Relaxed crystal structures

PbHf15O32 (Im-3m), relaxed in r2SCAN:
{"group": "Im-3m", "cell": {"a": 10.112}, "sites": [["Pb", "2a", 0, 0, 0], ["Hf", "6b", 0, 0.5, 0.5], ["Hf", "24h", 0, 0.2513, 0.2513], ["O", "16f", 0.1285, 0.1285, 0.1285], ["O", "48k", 0.1248, 0.1248, 0.3756]]}

Hf15SiO32 (Im-3m), relaxed in r2SCAN:
{"group": "Im-3m", "cell": {"a": 10.023}, "sites": [["Hf", "6b", 0, 0.5, 0.5], ["Hf", "24h", 0, 0.2475, 0.2475], ["Si", "2a", 0, 0, 0], ["O", "16f", 0.1184, 0.1184, 0.1184], ["O", "48k", 0.1254, 0.1254, 0.3736]]}

Hf15VO32 (Im-3m), relaxed in r2SCAN:
{"group": "Im-3m", "cell": {"a": 10.045}, "sites": [["Hf", "6b", 0, 0.5, 0.5], ["Hf", "24h", 0, 0.2484, 0.2484], ["V", "2a", 0, 0, 0], ["O", "16f", 0.1217, 0.1217, 0.1217], ["O", "48k", 0.1252, 0.1252, 0.3742]]}

Hf15ZrO32 (Im-3m), relaxed in r2SCAN:
{"group": "Im-3m", "cell": {"a": 10.083}, "sites": [["Hf", "6b", 0, 0.5, 0.5], ["Hf", "24h", 0, 0.2503, 0.2503], ["Zr", "2a", 0, 0, 0], ["O", "16f", 0.1258, 0.1258, 0.1258], ["O", "48k", 0.125, 0.125, 0.3751]]}

Hf15SnO32 (Im-3m), relaxed in r2SCAN:
{"group": "Im-3m", "cell": {"a": 10.081}, "sites": [["Hf", "6b", 0, 0.5, 0.5], ["Hf", "24h", 0, 0.2501, 0.2501], ["Sn", "2a", 0, 0, 0], ["O", "16f", 0.1249, 0.1249, 0.1249], ["O", "48k", 0.125, 0.125, 0.3749]]}

Hf15TiO32 (Im-3m), relaxed in r2SCAN:
{"group": "Im-3m", "cell": {"a": 10.05}, "sites": [["Hf", "6b", 0, 0.5, 0.5], ["Hf", "24h", 0, 0.2488, 0.2488], ["Ti", "2a", 0, 0, 0], ["O", "16f", 0.1224, 0.1224, 0.1224], ["O", "48k", 0.1252, 0.1252, 0.3744]]}
